Relaxed point defects in CaMg2N2 (P-3m1)

Each is one defect in a periodic cell, named by the atoms that it adds and removes. Nearby atoms may have rearranged, and its site needn't be the most stable one. Unless it was free, the lattice is the bulk crystal's, which may come from another functional.

Ca in place of one N atom (Ca19Mg36N35, charge +1, atomic moments summing to 0.9 μB), relaxed in r2SCAN:
90
Lattice="10.5897 0 0 5.2949 9.171 0 0 0 12.1125" pbc="T T T"
Ca 1.781 3.064 0.001
Ca 8.808 3.066 0.003
Ca 10.589 6.141 0.015
Ca 5.295 9.15 0.004
Ca 8.849 9.155 0.014
Ca 12.332 9.156 0.015
N 1.774 1.008 1.608
N 5.293 1.007 1.594
N 8.813 1.01 1.606
N 3.531 4.074 1.576
N 7.056 4.075 1.576
N 10.587 4.087 1.61
N 5.294 7.127 1.576
N 8.834 7.137 1.596
N 12.345 7.134 1.595
Mg 10.589 2.035 2.116
Mg 5.292 5.091 2.05
Mg 3.537 2.037 2.153
Mg 7.046 2.036 2.152
Mg 8.815 5.102 2.153
Mg 12.359 5.099 2.153
Mg 7.063 8.137 2.152
Mg 10.589 8.149 2.176
Mg 14.113 8.138 2.152
Mg 5.294 1.011 3.847
Mg 3.588 4.107 3.763
Mg 6.998 4.109 3.76
Mg 5.295 7.06 3.758
Mg 12.349 7.132 3.848
Mg 1.824 0.981 3.868
Mg 8.763 0.981 3.865
Mg 10.588 4.143 3.87
Mg 8.829 7.133 3.85
N 3.579 2.071 4.386
N 7.006 2.074 4.382
N 5.293 5.093 4.416
N 8.765 5.119 4.389
N 12.411 5.117 4.387
N 7.053 8.085 4.389
N 10.589 8.149 4.417
N 14.125 8.083 4.383
Ca 5.295 3.043 6.021
Ca 2.122 3.264 5.983
Ca 8.462 3.269 5.975
Ca 7.074 6.119 6.013
Ca 14.109 6.118 6.019
Ca 5.298 8.747 5.971
Ca 3.508 0.01 6.058
Ca 7.081 0.01 6.056
Ca 10.589 6.088 6.059
Ca 10.581 2.028 6.204
N 1.722 1.046 7.722
N 5.296 1.023 7.667
N 8.87 1.045 7.725
N 10.594 4.024 7.722
N 3.546 4.083 7.68
N 7.045 4.084 7.681
N 5.295 7.115 7.68
N 8.822 7.13 7.668
N 12.359 7.131 7.667
Mg 5.296 5.095 8.229
Mg 10.59 8.152 8.211
Mg 3.524 2.03 8.259
Mg 7.068 2.03 8.257
Mg 8.832 5.091 8.256
Mg 12.347 5.093 8.259
Mg 7.062 8.158 8.256
Mg 14.118 8.16 8.257
Mg 10.592 2.039 8.55
Mg 5.297 1.004 9.923
Mg 3.539 4.08 9.928
Mg 7.053 4.079 9.928
Mg 5.295 7.124 9.927
Mg 8.839 7.14 9.923
Mg 12.344 7.141 9.923
Mg 1.813 0.99 9.998
Mg 8.782 0.993 9.998
Mg 10.59 4.13 9.999
N 3.543 2.039 10.483
N 7.048 2.039 10.483
N 5.295 5.094 10.481
N 8.816 5.103 10.48
N 12.363 5.103 10.482
N 7.064 8.137 10.48
N 14.116 8.139 10.482
N 10.591 8.151 10.481
N 10.592 2.037 10.601
Ca 5.294 3.037 12.07
Ca 7.076 6.121 12.068
Ca 14.103 6.121 12.068

Ca in place of one N atom (Ca19Mg36N35, charge +3), relaxed in r2SCAN:
90
Lattice="10.5897 0 0 5.2949 9.171 0 0 0 12.1125" pbc="T T T"
Ca 10.59 6.16 0.011
Ca 8.861 9.15 0.007
Ca 12.316 9.149 0.013
N 1.776 1.009 1.611
N 5.294 1.009 1.595
N 8.811 1.011 1.609
N 3.532 4.076 1.563
N 7.056 4.077 1.561
N 10.587 4.089 1.613
N 5.295 7.127 1.561
N 8.833 7.137 1.595
N 12.346 7.137 1.594
Mg 5.292 5.091 2.021
Mg 3.552 2.046 2.121
Mg 7.034 2.047 2.12
Mg 10.588 2.036 2.062
Mg 8.802 5.11 2.12
Mg 12.374 5.108 2.12
Mg 7.063 8.123 2.118
Mg 14.116 8.124 2.118
Mg 10.587 8.151 2.179
Mg 3.589 4.109 3.743
Mg 6.998 4.112 3.738
Mg 5.296 7.058 3.736
Mg 1.859 0.962 3.791
Mg 5.294 1.014 3.836
Mg 8.73 0.963 3.79
Mg 10.589 4.185 3.792
Mg 8.827 7.134 3.837
Mg 12.352 7.134 3.833
N 3.544 2.066 4.399
N 7.043 2.069 4.395
N 5.294 5.093 4.414
N 8.79 5.094 4.399
N 12.388 5.093 4.398
N 7.041 8.121 4.4
N 14.139 8.119 4.395
N 10.59 8.151 4.416
Ca 5.297 3.044 6.035
Ca 2.194 3.309 6.009
Ca 8.395 3.313 5.993
Ca 7.079 6.122 6.027
Ca 10.592 6.124 6.04
Ca 14.107 6.119 6.034
Ca 5.297 8.659 5.986
Ca 8.834 9.167 6.041
Ca 12.347 9.166 6.04
Ca 10.587 2.024 6.276
N 1.687 1.071 7.609
N 8.905 1.065 7.602
N 10.595 3.981 7.595
N 5.297 1.019 7.654
N 3.548 4.086 7.674
N 7.045 4.083 7.672
N 5.294 7.114 7.672
N 8.824 7.132 7.65
N 12.356 7.133 7.654
Mg 5.298 5.096 8.235
Mg 10.589 8.151 8.217
Mg 3.524 2.017 8.255
Mg 7.072 2.016 8.252
Mg 8.849 5.096 8.252
Mg 12.331 5.099 8.256
Mg 7.071 8.169 8.251
Mg 14.108 8.172 8.252
Mg 10.584 2.043 8.584
Mg 5.298 1.002 9.915
Mg 3.538 4.08 9.909
Mg 7.057 4.077 9.909
Mg 5.295 7.128 9.909
Mg 8.839 7.142 9.915
Mg 12.342 7.144 9.915
Mg 1.813 0.993 10.031
Mg 8.779 0.991 10.044
Mg 10.592 4.132 10.045
N 3.536 2.039 10.459
N 7.055 2.039 10.46
N 5.297 5.095 10.465
N 8.821 5.099 10.458
N 12.36 5.1 10.459
N 7.062 8.146 10.457
N 14.118 8.146 10.459
N 10.589 8.151 10.482
N 10.59 2.039 10.598
Ca 5.294 3.044 12.039
Ca 7.069 6.118 12.039
Ca 14.11 6.119 12.039
Ca 1.801 3.073 12.109
Ca 8.791 3.075 12.111
Ca 5.297 9.132 12.108

Ca in place of one N atom (Ca19Mg36N35, charge +5), loosely relaxed in r2SCAN:
90
Lattice="10.5897 0 0 5.2949 9.171 0 0 0 12.1125" pbc="T T T"
Ca 3.505 0.015 0.006
N 3.518 4.149 1.561
N 7.008 4.108 1.573
N 5.228 7.101 1.559
N 12.381 7.122 1.61
N 1.766 1.011 1.731
N 8.772 1.024 1.678
N 10.562 4.122 1.681
N 5.174 0.998 1.758
Mg 10.515 2.082 1.762
N 8.791 7.248 1.759
Mg 6.982 2.119 2.061
Mg 3.496 2.244 2.12
Mg 8.72 5.118 2.057
Mg 12.409 5.121 2.137
Mg 6.872 8.062 2.113
Mg 10.706 8.087 2.146
Mg 14.13 8.092 2.134
Mg 5.261 5.11 2.159
Mg 3.451 0.043 3.132
Mg 8.503 0.885 3.763
Mg 10.55 4.421 3.767
Mg 5.445 1.148 3.935
Mg 3.534 4.098 3.916
Mg 7.036 4.093 3.876
Mg 8.803 6.935 3.934
Mg 5.284 7.116 3.916
Mg 12.333 7.152 3.92
Ca 1.332 1.243 4.055
N 3.516 1.975 4.341
N 7.117 8.181 4.332
N 10.478 8.22 4.332
N 7.11 2.107 4.518
N 8.795 5.015 4.524
N 5.277 5.103 4.465
N 12.341 5.078 4.464
N 14.139 8.178 4.465
Ca 3.523 0.008 6.12
Ca 5.285 3.09 6.127
Ca 7.028 6.108 6.128
Ca 14.096 6.128 6.113
Ca 7.03 0.025 6.184
Ca 8.671 3.144 6.189
Ca 10.559 6.129 6.185
Ca 12.447 3.244 6.297
Ca 15.762 8.998 6.31
N 1.706 1.05 7.602
N 5.265 1.033 7.697
N 8.795 1.02 7.696
N 3.492 4.102 7.7
N 7.032 4.094 7.693
N 10.572 4.098 7.693
N 5.252 7.15 7.703
N 8.797 7.15 7.696
N 12.302 7.163 7.696
Mg 10.549 2.061 8.242
Mg 3.516 2.025 8.284
Mg 7.008 2.04 8.3
Mg 5.261 5.112 8.262
Mg 8.799 5.137 8.299
Mg 12.316 5.172 8.325
Mg 14.03 8.142 8.328
Mg 7.063 8.167 8.285
Mg 10.543 8.177 8.29
Mg 8.801 1.041 9.938
Mg 3.505 4.106 9.904
Mg 7.012 4.103 9.896
Mg 10.557 4.086 9.939
Mg 5.256 7.141 9.905
Mg 1.722 1.043 9.958
Mg 5.258 1.031 9.966
Mg 8.796 7.159 9.968
Mg 12.301 7.163 9.976
N 3.487 2.065 10.492
N 7.026 2.062 10.511
N 10.556 2.057 10.548
N 5.264 5.112 10.464
N 8.787 5.111 10.512
N 12.316 5.115 10.501
N 7.015 8.174 10.493
N 10.553 8.172 10.549
N 14.082 8.175 10.502
Ca 5.24 3.129 12.034
Ca 8.702 3.121 11.973
Ca 12.393 3.139 11.998
Ca 6.965 6.117 12.029
Ca 15.835 9.096 12
Ca 10.583 6.125 12.081
Ca 14.105 6.121 12.077
Ca 12.34 9.168 12.08

Ca in place of one N atom (Ca19Mg36N35, charge -1), relaxed in r2SCAN:
90
Lattice="10.5897 0 0 5.2949 9.171 0 0 0 12.1125" pbc="T T T"
Ca 1.766 3.055 0.005
Ca 8.82 3.059 0.01
Ca 10.591 6.135 0.014
Ca 5.294 9.165 0.013
Ca 8.846 9.158 0.012
Ca 12.336 9.159 0.01
N 1.777 1.008 1.573
N 5.293 1.005 1.577
N 8.813 1.01 1.573
N 3.534 4.076 1.571
N 7.059 4.075 1.575
N 10.586 4.089 1.574
N 5.295 7.129 1.576
N 8.834 7.138 1.578
N 12.344 7.134 1.577
Mg 5.297 5.093 2.077
Mg 3.53 2.033 2.164
Mg 7.055 2.03 2.165
Mg 10.59 2.036 2.161
Mg 8.825 5.099 2.168
Mg 12.351 5.093 2.166
Mg 7.064 8.148 2.167
Mg 10.589 8.148 2.163
Mg 14.112 8.148 2.166
Mg 5.293 1.005 3.843
Mg 3.583 4.103 3.773
Mg 7.012 4.1 3.779
Mg 5.295 7.076 3.776
Mg 8.833 7.135 3.846
Mg 12.343 7.133 3.843
Mg 1.81 0.994 3.914
Mg 8.78 0.991 3.916
Mg 10.588 4.123 3.917
N 3.608 2.074 4.353
N 6.974 2.072 4.351
N 5.295 5.093 4.405
N 8.753 5.144 4.364
N 12.429 5.14 4.355
N 7.07 8.064 4.364
N 10.586 8.148 4.386
N 14.108 8.056 4.354
Ca 7.119 0.032 6.043
Ca 5.301 3.037 6.003
Ca 2.053 3.227 5.956
Ca 8.534 3.231 5.976
Ca 7.069 6.114 5.99
Ca 14.108 6.127 6.002
Ca 5.307 8.826 5.97
Ca 3.467 0.027 6.05
Ca 10.585 6.044 6.052
Ca 10.581 2.027 6.159
N 5.297 1.032 7.674
N 3.547 4.083 7.693
N 7.04 4.086 7.705
N 5.294 7.111 7.703
N 8.82 7.128 7.68
N 12.366 7.129 7.674
N 1.739 1.025 7.781
N 8.854 1.036 7.791
N 10.586 4.051 7.779
Mg 3.522 2.04 8.249
Mg 5.293 5.094 8.22
Mg 12.356 5.087 8.25
Mg 10.592 8.153 8.176
Mg 7.067 2.04 8.253
Mg 8.817 5.09 8.254
Mg 7.054 8.144 8.254
Mg 14.127 8.156 8.253
Mg 10.591 2.039 8.517
Mg 5.295 1.004 9.918
Mg 3.538 4.08 9.93
Mg 7.05 4.081 9.933
Mg 5.294 7.12 9.932
Mg 8.842 7.142 9.917
Mg 12.344 7.141 9.917
Mg 1.812 0.987 9.982
Mg 8.783 0.994 9.984
Mg 10.588 4.13 9.982
N 3.545 2.04 10.492
N 7.042 2.04 10.493
N 5.292 5.091 10.495
N 8.813 5.108 10.494
N 12.365 5.107 10.49
N 7.065 8.131 10.493
N 14.115 8.135 10.493
N 10.592 8.151 10.47
N 10.593 2.037 10.593
Ca 5.296 3.038 12.084
Ca 7.076 6.122 12.08
Ca 14.103 6.122 12.082

Ca in place of one N atom (Ca19Mg36N35, charge +2, atomic moments summing to 0.4 μB), relaxed in r2SCAN:
90
Lattice="10.5897 0 0 5.2949 9.171 0 0 0 12.1125" pbc="T T T"
Ca 1.791 3.07 0.001
Ca 8.805 3.072 0.003
Ca 10.59 6.146 0.022
Ca 5.299 9.145 0.004
Ca 8.855 9.153 0.018
Ca 12.323 9.152 0.015
N 1.775 1.003 1.616
N 5.297 1.013 1.607
N 8.817 1.011 1.615
N 3.526 4.071 1.579
N 7.054 4.077 1.576
N 10.584 4.089 1.622
N 5.295 7.122 1.576
N 8.839 7.14 1.595
N 12.35 7.136 1.605
Mg 5.287 5.088 2.042
Mg 7.044 2.047 2.135
Mg 10.599 2.043 2.096
Mg 8.809 5.111 2.148
Mg 7.067 8.123 2.141
Mg 14.121 8.127 2.132
Mg 3.537 2.035 2.153
Mg 12.358 5.101 2.156
Mg 10.593 8.153 2.182
Mg 1.825 0.948 3.846
Mg 5.304 1.017 3.849
Mg 8.757 0.969 3.801
Mg 3.586 4.106 3.76
Mg 6.998 4.118 3.755
Mg 5.302 7.056 3.754
Mg 8.834 7.138 3.848
Mg 12.358 7.142 3.849
Mg 10.568 4.162 3.864
N 3.558 2.064 4.401
N 7.058 2.069 4.408
N 5.288 5.089 4.424
N 8.759 5.131 4.394
N 12.405 5.115 4.398
N 7.058 8.081 4.399
N 14.146 8.124 4.41
N 10.597 8.156 4.422
Ca 5.287 3.049 6.041
Ca 2.128 3.282 5.991
Ca 8.434 3.331 5.992
Ca 7.083 6.123 6.019
Ca 14.106 6.108 6.033
Ca 5.324 8.68 5.996
Ca 3.529 0.005 6.054
Ca 7.06 0 6.056
Ca 10.594 6.105 6.058
Ca 10.556 2.004 6.235
N 8.879 1.048 7.648
N 5.294 1.022 7.664
N 1.697 1.055 7.675
N 10.59 3.998 7.691
N 3.542 4.083 7.672
N 7.045 4.091 7.685
N 5.3 7.111 7.688
N 8.824 7.131 7.668
N 12.356 7.13 7.666
Mg 5.296 5.096 8.237
Mg 10.588 8.151 8.22
Mg 3.517 2.023 8.255
Mg 7.069 2.028 8.251
Mg 8.838 5.098 8.271
Mg 12.338 5.092 8.262
Mg 7.071 8.159 8.267
Mg 14.113 8.16 8.255
Mg 10.588 2.039 8.569
Mg 5.295 1.006 9.92
Mg 3.537 4.078 9.922
Mg 7.053 4.078 9.926
Mg 5.295 7.124 9.926
Mg 8.842 7.141 9.933
Mg 12.342 7.14 9.924
Mg 1.811 0.989 10.014
Mg 8.776 0.988 10.019
Mg 10.589 4.129 10.015
N 3.537 2.039 10.472
N 7.051 2.038 10.472
N 5.293 5.092 10.48
N 8.818 5.101 10.481
N 12.361 5.099 10.476
N 7.063 8.141 10.478
N 14.116 8.141 10.472
N 10.592 8.153 10.486
N 10.587 2.033 10.602
Ca 5.29 3.038 12.062
Ca 7.071 6.117 12.061
Ca 14.102 6.115 12.059

Ca in place of one N atom (Ca19Mg36N35, charge +4, atomic moments summing to 0.3 μB), loosely relaxed in r2SCAN:
90
Lattice="10.5897 0 0 5.2949 9.171 0 0 0 12.1125" pbc="T T T"
Ca 3.498 0.017 0.002
N 8.77 1.027 1.646
N 7.007 4.106 1.584
N 3.507 4.156 1.569
N 5.216 7.109 1.568
N 12.379 7.12 1.607
N 1.78 1.006 1.726
N 10.555 4.121 1.652
N 5.177 0.995 1.751
Mg 10.515 2.081 1.832
N 8.79 7.249 1.753
Mg 6.999 2.104 2.085
Mg 3.505 2.247 2.122
Mg 8.736 5.111 2.082
Mg 6.869 8.059 2.119
Mg 10.707 8.083 2.14
Mg 5.256 5.115 2.169
Mg 12.374 5.118 2.157
Mg 14.111 8.121 2.155
Mg 3.458 0.038 3.119
Mg 8.618 0.963 3.801
Mg 10.535 4.286 3.802
Mg 5.455 1.138 3.931
Mg 3.523 4.102 3.919
Mg 7.028 4.095 3.878
Mg 8.808 6.932 3.931
Mg 5.271 7.124 3.918
Mg 12.331 7.15 3.917
Ca 1.37 1.237 4.077
N 3.546 1.977 4.339
N 7.122 8.159 4.336
N 10.476 8.219 4.328
N 7.105 2.105 4.502
N 8.789 5.021 4.508
N 5.267 5.109 4.464
N 12.326 5.082 4.458
N 14.122 8.183 4.459
Ca 3.533 0.001 6.12
Ca 5.287 3.088 6.114
Ca 7.032 6.109 6.109
Ca 14.092 6.132 6.111
Ca 7.042 0.028 6.16
Ca 8.7 3.131 6.152
Ca 10.559 6.118 6.161
Ca 12.41 3.239 6.287
Ca 15.754 9.035 6.288
N 1.71 1.049 7.615
N 5.264 1.033 7.693
N 8.788 1.017 7.706
N 3.488 4.103 7.697
N 7.027 4.094 7.692
N 10.572 4.107 7.704
N 5.248 7.155 7.699
N 8.796 7.152 7.693
N 12.303 7.162 7.692
Mg 10.544 2.063 8.243
Mg 3.513 2.033 8.276
Mg 7.012 2.045 8.286
Mg 5.261 5.115 8.258
Mg 8.793 5.132 8.285
Mg 12.316 5.171 8.323
Mg 14.033 8.145 8.323
Mg 7.054 8.167 8.275
Mg 10.548 8.174 8.283
Mg 1.722 1.044 9.949
Mg 8.795 1.043 9.933
Mg 3.503 4.109 9.91
Mg 7.015 4.101 9.9
Mg 10.553 4.09 9.934
Mg 5.253 7.142 9.911
Mg 5.257 1.032 9.96
Mg 8.794 7.16 9.959
Mg 12.302 7.163 9.978
N 3.488 2.067 10.491
N 7.023 2.062 10.508
N 10.554 2.058 10.531
N 5.265 5.112 10.472
N 8.784 5.115 10.508
N 12.314 5.116 10.501
N 7.013 8.173 10.491
N 10.552 8.173 10.538
N 14.08 8.177 10.502
Ca 5.248 3.125 12.041
Ca 8.718 3.114 11.995
Ca 12.374 3.133 12.015
Ca 6.973 6.114 12.036
Ca 15.828 9.114 12.015
Ca 7.047 0.007 12.085
Ca 10.576 6.119 12.082
Ca 14.094 6.127 12.097

Mg in place of one N atom (Ca18Mg37N35, charge +1, atomic moments summing to 0.8 μB), loosely relaxed in r2SCAN:
90
Lattice="10.5897 0 0 5.2949 9.171 0 0 0 12.1125" pbc="T T T"
Ca 10.589 6.109 -0.001
N 1.805 0.981 1.592
N 5.294 1.02 1.607
N 8.778 0.989 1.589
N 3.537 4.079 1.593
N 7.032 4.086 1.589
N 10.58 4.13 1.589
N 5.291 7.1 1.585
N 8.829 7.136 1.589
N 12.356 7.133 1.603
Mg 10.588 2.038 2.061
Mg 3.558 2.073 2.113
Mg 7.015 2.086 2.103
Mg 5.283 5.086 2.144
Mg 8.748 5.118 2.096
Mg 12.403 5.105 2.112
Mg 7.04 8.069 2.091
Mg 14.14 8.08 2.096
Mg 10.59 8.151 2.157
Mg 8.556 0.851 3.728
Mg 2.037 0.799 3.755
Mg 3.531 4.078 3.844
Mg 7.045 4.091 3.841
Mg 10.548 4.427 3.765
Mg 5.299 7.113 3.839
Mg 5.296 1.009 3.862
Mg 8.84 7.142 3.86
Mg 12.346 7.141 3.861
N 3.552 2.05 4.418
N 7.035 2.055 4.429
N 5.28 5.086 4.429
N 12.386 5.122 4.418
N 8.752 5.157 4.427
N 7.076 8.058 4.431
N 14.119 8.11 4.435
N 10.595 8.157 4.417
Mg 10.635 2.071 4.792
Ca 5.291 3.056 6.048
Ca 7.083 6.124 6.028
Ca 14.108 6.111 6.039
Ca 3.518 0.003 6.123
Ca 7.066 0.004 6.114
Ca 10.587 6.109 6.125
Ca 1.955 3.177 6.209
Ca 8.628 3.205 6.18
Ca 5.315 8.914 6.178
N 5.298 1.014 7.686
N 8.794 0.998 7.714
N 3.539 4.077 7.71
N 7.049 4.077 7.714
N 5.293 7.12 7.718
N 8.835 7.14 7.699
N 12.35 7.141 7.691
N 1.812 0.992 7.75
N 10.593 4.134 7.75
Mg 10.593 2.041 8.065
Mg 5.298 5.098 8.249
Mg 3.561 2.008 8.304
Mg 7.038 2.012 8.291
Mg 8.825 5.135 8.304
Mg 12.351 5.139 8.306
Mg 7.092 8.132 8.303
Mg 14.089 8.139 8.294
Mg 10.591 8.155 8.266
Mg 1.737 1.035 9.926
Mg 8.859 1.037 9.921
Mg 10.592 4.04 9.924
Mg 3.535 4.076 9.923
Mg 7.057 4.072 9.924
Mg 5.292 7.131 9.924
Mg 5.301 1.005 9.96
Mg 8.842 7.142 9.969
Mg 12.344 7.146 9.966
N 3.538 2.043 10.498
N 7.06 2.04 10.494
N 5.294 5.092 10.49
N 8.818 5.093 10.499
N 12.363 5.096 10.498
N 7.056 8.143 10.5
N 14.124 8.149 10.496
N 10.592 8.154 10.498
N 10.59 2.037 10.568
Ca 7.037 6.095 12.048
Ca 3.523 0.002 12.109
Ca 7.067 0.004 12.106
Ca 1.778 3.061 12.065
Ca 5.287 3.067 12.067
Ca 8.816 3.064 12.067
Ca 3.537 6.095 12.059
Ca 5.298 9.164 12.07

Mg in place of one N atom (Ca18Mg37N35, charge +3), loosely relaxed in r2SCAN:
90
Lattice="10.5897 0 0 5.2949 9.171 0 0 0 12.1125" pbc="T T T"
Ca 10.589 6.121 0.004
Ca 8.831 9.163 0.008
Ca 12.343 9.165 0.008
N 1.792 0.998 1.649
N 5.293 1.02 1.614
N 8.795 1 1.645
N 3.548 4.085 1.576
N 7.034 4.086 1.573
N 5.291 7.104 1.573
N 8.82 7.128 1.615
N 12.355 7.129 1.613
N 10.586 4.111 1.651
Mg 10.588 2.037 1.962
Mg 3.58 2.103 2.093
Mg 7.004 2.103 2.095
Mg 5.291 5.091 2.135
Mg 8.733 5.104 2.091
Mg 12.437 5.104 2.093
Mg 7.024 8.065 2.09
Mg 14.148 8.068 2.093
Mg 10.585 8.147 2.17
Mg 2.156 0.786 3.728
Mg 8.447 0.8 3.732
Mg 10.584 4.535 3.727
Mg 7.042 4.084 3.849
Mg 5.294 7.111 3.849
Mg 5.295 1.009 3.864
Mg 3.545 4.084 3.854
Mg 8.825 7.133 3.866
Mg 12.35 7.136 3.864
N 3.556 2.062 4.445
N 7.029 2.065 4.442
N 5.294 5.093 4.431
N 8.782 5.104 4.449
N 12.39 5.103 4.444
N 7.047 8.11 4.447
N 10.586 8.147 4.42
N 14.13 8.111 4.443
Mg 10.609 2.054 4.744
Ca 7.065 6.12 6.047
Ca 5.295 3.057 6.062
Ca 3.53 6.113 6.059
Ca 10.592 6.135 6.14
Ca 8.842 9.162 6.139
Ca 12.344 9.165 6.139
Ca 2.008 3.2 6.241
Ca 8.591 3.201 6.225
Ca 5.302 8.896 6.222
N 1.774 1.013 7.66
N 5.295 1.005 7.696
N 8.815 1.012 7.668
N 3.542 4.083 7.715
N 7.051 4.079 7.71
N 10.588 4.083 7.66
N 5.291 7.123 7.71
N 8.837 7.14 7.697
N 12.344 7.14 7.696
Mg 10.587 2.034 8.163
Mg 3.567 2.008 8.299
Mg 7.025 2.01 8.295
Mg 5.299 5.097 8.257
Mg 8.827 5.141 8.299
Mg 12.347 5.141 8.298
Mg 7.099 8.131 8.296
Mg 14.078 8.135 8.297
Mg 10.59 8.151 8.284
Mg 1.747 1.028 9.932
Mg 8.841 1.026 9.934
Mg 3.536 4.079 9.916
Mg 7.055 4.077 9.913
Mg 10.589 4.054 9.931
Mg 5.294 7.128 9.915
Mg 5.297 1 9.972
Mg 8.84 7.141 9.972
Mg 12.339 7.144 9.972
N 3.525 2.038 10.488
N 7.063 2.039 10.49
N 10.589 2.037 10.517
N 5.295 5.094 10.477
N 8.825 5.088 10.489
N 12.353 5.089 10.487
N 7.056 8.155 10.487
N 10.588 8.151 10.52
N 14.123 8.152 10.491
Ca 1.799 3.075 12.029
Ca 5.292 3.084 12.045
Ca 8.787 3.072 12.033
Ca 3.552 6.096 12.045
Ca 7.032 6.098 12.042
Ca 5.292 9.129 12.034

Mg in place of one N atom (Ca18Mg37N35, charge -1, atomic moments summing to 0.8 μB), relaxed in r2SCAN:
90
Lattice="10.5897 0 0 5.2949 9.171 0 0 0 12.1125" pbc="T T T"
N 1.822 0.979 1.553
N 5.294 1.016 1.583
N 8.768 0.983 1.554
N 3.545 4.083 1.598
N 7.039 4.086 1.599
N 10.584 4.14 1.557
N 5.294 7.11 1.599
N 8.828 7.133 1.586
N 12.351 7.13 1.584
Mg 10.592 2.034 2.126
Mg 3.562 2.064 2.121
Mg 7.022 2.066 2.124
Mg 5.29 5.093 2.143
Mg 8.777 5.112 2.122
Mg 12.395 5.106 2.12
Mg 7.052 8.099 2.121
Mg 14.125 8.099 2.122
Mg 10.589 8.151 2.137
Mg 1.995 0.878 3.783
Mg 8.594 0.879 3.783
Mg 3.541 4.081 3.829
Mg 7.042 4.087 3.829
Mg 10.586 4.347 3.787
Mg 5.297 7.114 3.83
Mg 5.293 0.997 3.855
Mg 8.844 7.142 3.859
Mg 12.334 7.139 3.856
N 3.608 2.053 4.405
N 6.977 2.058 4.397
N 5.29 5.091 4.423
N 8.763 5.153 4.408
N 12.41 5.151 4.408
N 7.083 8.066 4.41
N 14.094 8.063 4.402
N 10.589 8.151 4.401
Mg 10.592 2.041 4.836
Ca 5.295 3.044 6.03
Ca 7.079 6.125 6.026
Ca 14.106 6.123 6.027
Ca 3.497 0.017 6.114
Ca 7.082 0.011 6.113
Ca 2.004 3.192 6.126
Ca 8.581 3.187 6.119
Ca 10.589 6.07 6.119
Ca 5.292 8.904 6.12
N 5.296 1.015 7.695
N 3.55 4.087 7.738
N 7.043 4.084 7.74
N 5.294 7.12 7.738
N 8.822 7.132 7.691
N 12.354 7.136 7.695
N 1.847 0.976 7.787
N 8.748 0.978 7.784
N 10.593 4.176 7.795
Mg 10.591 2.045 7.857
Mg 10.586 8.148 8.246
Mg 3.554 2.022 8.302
Mg 7.037 2.021 8.302
Mg 5.297 5.098 8.253
Mg 8.825 5.12 8.302
Mg 12.355 5.124 8.304
Mg 7.083 8.141 8.299
Mg 14.095 8.142 8.3
Mg 1.705 1.054 9.911
Mg 8.888 1.056 9.911
Mg 10.591 4.011 9.913
Mg 3.537 4.079 9.944
Mg 7.057 4.076 9.944
Mg 5.295 7.132 9.942
Mg 5.296 1.002 9.957
Mg 8.835 7.139 9.956
Mg 12.343 7.143 9.957
N 3.538 2.045 10.506
N 7.052 2.043 10.506
N 5.296 5.096 10.515
N 8.812 5.097 10.509
N 12.369 5.098 10.509
N 7.056 8.141 10.506
N 10.588 8.149 10.48
N 14.123 8.143 10.507
N 10.591 2.04 10.649
Ca 3.512 0.007 12.094
Ca 7.077 0.011 12.098
Ca 10.589 0.007 12.099
Ca 5.295 3.06 12.074
Ca 8.833 3.053 12.099
Ca 12.348 3.051 12.092
Ca 3.532 6.109 12.071
Ca 7.053 6.107 12.072
Ca 10.587 6.096 12.097

Mg in place of one N atom (Ca18Mg37N35, charge -3), relaxed in r2SCAN:
90
Lattice="10.5897 0 0 5.2949 9.171 0 0 0 12.1125" pbc="T T T"
Ca 10.589 0.02 0.009
Ca 8.845 3.052 0.008
N 1.825 0.976 1.508
N 8.765 0.981 1.518
N 10.581 4.154 1.504
N 5.292 1.015 1.568
N 3.545 4.086 1.596
N 7.04 4.087 1.592
N 5.296 7.109 1.592
N 8.826 7.137 1.569
N 12.349 7.132 1.567
Mg 3.543 2.056 2.14
Mg 7.035 2.059 2.145
Mg 5.291 5.091 2.149
Mg 8.793 5.107 2.14
Mg 12.374 5.097 2.141
Mg 7.051 8.12 2.138
Mg 10.587 8.149 2.126
Mg 14.126 8.117 2.142
Mg 10.596 2.043 2.192
Mg 1.97 0.9 3.839
Mg 8.613 0.895 3.84
Mg 5.29 0.991 3.845
Mg 3.536 4.081 3.824
Mg 7.048 4.087 3.826
Mg 10.585 4.311 3.84
Mg 5.298 7.113 3.823
Mg 8.847 7.148 3.85
Mg 12.329 7.144 3.844
N 3.647 2.056 4.387
N 6.926 2.065 4.37
N 5.29 5.09 4.414
N 8.741 5.19 4.386
N 12.428 5.191 4.392
N 7.097 8.036 4.389
N 14.08 8.021 4.367
N 10.588 8.151 4.368
Mg 10.585 2.035 4.849
Ca 5.296 3.036 6.003
Ca 7.086 6.124 6.008
Ca 14.099 6.126 6.004
Ca 3.458 0.037 6.105
Ca 7.119 0.035 6.102
Ca 1.997 3.193 6.067
Ca 8.586 3.178 6.075
Ca 10.589 6.036 6.099
Ca 5.289 8.893 6.068
N 5.301 1.023 7.704
N 3.553 4.087 7.749
N 8.818 7.128 7.701
N 12.363 7.136 7.702
N 1.859 0.968 7.831
N 8.747 0.978 7.834
Mg 10.595 2.035 7.839
N 7.04 4.086 7.758
N 10.595 4.178 7.823
N 5.293 7.113 7.76
Mg 5.295 5.097 8.247
Mg 10.587 8.147 8.22
Mg 3.551 2.033 8.296
Mg 7.043 2.032 8.302
Mg 8.819 5.11 8.295
Mg 12.363 5.115 8.296
Mg 7.069 8.135 8.296
Mg 14.109 8.142 8.298
Mg 5.296 1.003 9.949
Mg 1.709 1.05 9.922
Mg 8.889 1.057 9.925
Mg 10.592 4.008 9.918
Mg 8.834 7.137 9.947
Mg 12.346 7.142 9.948
Mg 3.54 4.081 9.953
Mg 7.054 4.08 9.954
Mg 5.295 7.126 9.956
N 3.542 2.048 10.514
N 7.046 2.045 10.515
N 5.295 5.093 10.531
N 8.811 5.097 10.512
N 12.372 5.1 10.51
N 7.058 8.133 10.514
N 10.589 8.148 10.464
N 14.123 8.138 10.517
N 10.594 2.039 10.661
Ca 3.514 0.007 12.098
Ca 7.078 0.012 12.104
Ca 12.339 3.047 12.111
Ca 5.296 3.051 12.089
Ca 7.06 6.113 12.09
Ca 10.589 6.095 12.095
Ca 14.112 6.114 12.088
